Relaxed structures from a DFT study of these cases:
- bulk polar (Pca21) HfO2; stress-free
- bulk tetragonal WSi2; stress-free
- a shorted capacitor of polar (Pca21) HfO2 (001) between Si-ended WSi2(001) electrodes; 8 cation planes thick, tetragonal WSi2 strained to fit the film, abrupt single-domain model

They can include metastable forms, forms that only their symmetry keeps from distorting, and reference structures, such as a clean host or a free molecule. Many lattices were held, and may come from another functional. Learned potentials proposed many of the starting structures, and made any amorphous part.

A periodic stack of film and electrode (32 Hf, 64 O, 30 Si and 15 W atoms), relaxed in r2SCAN+rVV10 with its third lattice vector free:
141
Lattice="5.2214 5.0118 0 -5.2214 5.0118 0 1.0189 -2.326 32.8315" pbc="T T T"
Hf 5.071 4.9 0.061
O 0.759 1.624 0.584
O -1.87 5.933 0.64
O 0.747 6.625 0.69
O 3.419 6.007 0.776
O 1.403 4.014 1.012
O -1.241 3.603 1.248
O -3.839 3.994 1.247
O -1.197 8.538 1.207
Hf 0.16 2.558 2.441
Hf -2.425 4.896 2.535
Hf 2.793 4.933 2.472
Hf 0.206 7.591 2.519
O 1.941 1.632 3.104
O -0.653 0.862 3.161
O -0.677 5.888 3.157
O 1.944 6.618 3.187
O 1.224 3.955 3.647
O -1.362 3.516 3.747
O 3.852 3.553 3.72
O -3.963 3.959 3.759
Hf -2.768 2.579 5.037
Hf 2.448 2.572 4.98
Hf -0.154 4.898 4.998
Hf 5.055 4.901 5.026
O 0.69 1.618 5.64
O -1.931 5.858 5.626
O 3.301 5.866 5.659
O 0.682 6.626 5.653
O 3.99 3.511 6.245
O 1.391 3.955 6.215
O -1.22 3.534 6.256
O -3.84 3.956 6.266
Hf 0.191 2.574 7.518
Hf -2.418 4.9 7.525
Hf 2.796 4.895 7.522
Hf 0.189 7.587 7.528
O -0.646 0.836 8.136
O 1.961 1.621 8.145
O 1.963 6.634 8.145
O -0.655 5.858 8.151
O -1.349 3.519 8.768
O 3.868 3.519 8.766
O -3.955 3.954 8.774
O 1.254 3.959 8.751
Hf -0.154 -0.121 10.029
Hf -2.767 2.585 10.041
Hf 2.445 2.566 10.029
Hf -0.169 4.905 10.037
O 0.652 1.634 10.624
O -1.945 5.846 10.641
O 3.287 5.838 10.635
O 0.679 6.651 10.634
O -1.247 3.524 11.287
O 3.998 3.509 11.281
O -3.837 3.972 11.3
O 1.366 3.955 11.267
Hf 0.174 2.573 12.524
Hf 2.802 4.875 12.503
Hf 0.218 7.582 12.54
Hf -2.403 4.923 12.585
O -0.575 5.805 13.048
O -0.644 0.803 13.149
O 1.969 1.693 13.052
O 2.04 6.657 13.079
O -1.295 3.493 13.811
O 3.87 3.493 13.795
O -3.927 3.96 13.821
O 1.273 3.977 13.805
Hf -0.203 -0.166 15.018
Hf -2.716 2.505 14.992
Hf 2.381 2.589 15.008
Hf -0.168 4.927 15.057
O -2.089 5.716 15.192
O 0.658 6.74 15.375
O 0.57 1.641 15.508
O 3.252 5.757 15.711
O 3.971 3.421 16.315
O 1.314 3.998 16.315
O -1.356 3.42 16.371
O -3.916 3.905 16.407
Hf -2.499 5.139 17.194
O -0.539 5.601 17.247
Hf 0.156 2.573 17.445
Hf 0.21 7.395 17.421
O 2.111 1.969 17.514
Hf 2.835 4.606 17.612
O -0.461 0.63 18.037
O 2.042 6.536 18.073
Si -0.231 0.583 19.739
Si 4.036 2.847 19.692
Si 0.94 3.901 19.716
Si -2.135 4.589 19.752
Si 2.073 6.756 19.768
W -1.098 2.697 21.028
W -4.3 3.716 21.023
W 3.01 4.728 21.049
W 1.988 1.707 21.064
W -0.1 5.78 21.083
Si -0.096 0.71 22.321
Si 4.049 2.737 22.304
Si 0.937 3.727 22.291
Si -2.178 4.732 22.282
Si 1.994 6.735 22.334
Si 0.937 -1.288 23.618
Si 1.99 1.727 23.601
Si -1.145 2.731 23.608
Si 3.027 4.732 23.631
Si -0.101 5.729 23.613
W -0.095 0.718 24.917
W 4.073 2.729 24.931
W 0.945 3.723 24.915
W -2.198 4.733 24.907
W 1.982 6.744 24.91
Si 0.946 -1.277 26.214
Si 1.988 1.729 26.216
Si -1.143 2.738 26.197
Si 3.029 4.719 26.22
Si -0.119 5.722 26.222
Si -0.126 0.723 27.496
Si 0.965 3.748 27.548
Si -2.194 4.738 27.547
Si 1.967 6.688 27.483
Si 4.085 2.728 27.56
W -1.169 2.731 28.706
W 0.892 -1.297 28.816
W 2.046 1.744 28.792
W 3.037 4.745 28.812
W -0.096 5.712 28.762
Si 0.051 0.806 30.018
Si 2.031 6.8 29.971
Si 0.797 3.61 30.163
Si -2.329 4.647 30.185
Si 3.988 2.718 30.277
O 3.383 4.11 31.069
O 4.523 1.799 31.619
O 2.154 6.581 31.614
O -0.127 1.082 31.653
Hf 3.514 0.262 32.792
Hf 0.806 2.667 32.823
Hf 3.493 5.278 32.791
